Relaxed crystal structures

HfSeS (R3m), relaxed in r2SCAN+D4:
{"group": "R3m", "cell": {"a": 3.701, "c": 18.803}, "sites": [["Hf", "3a", 0, 0, 0], ["Se", "3a", 0, 0, 0.248], ["S", "3a", 0, 0, 0.74]]}

PtHf2Se6 (P-3m1), relaxed in r2SCAN+D4:
{"group": "P-3m1", "cell": {"a": 3.74, "c": 18.186}, "sites": [["Pt", "1a", 0, 0, 0], ["Hf", "2c", 0, 0, 0.3263], ["Se", "2d", "1/3", "2/3", 0.0711], ["Se", "2d", "1/3", "2/3", 0.4124], ["Se", "2d", "1/3", "2/3", 0.7598]]}

HfSiSe (P4/nmm), relaxed in r2SCAN+D4:
{"group": "P4/nmm", "origin": 2, "cell": {"a": 3.568, "c": 8.561}, "sites": [["Hf", "2c", 0.25, 0.25, 0.2472], ["Si", "2a", 0.75, 0.25, 0], ["Se", "2c", 0.25, 0.25, 0.6291]]}

Hf2Se (P63/mmc), relaxed in r2SCAN+D4:
{"group": "P6_3/mmc", "cell": {"a": 3.436, "c": 12.184}, "sites": [["Hf", "4f", "1/3", "2/3", 0.0941], ["Se", "2b", 0, 0, 0.25]]}
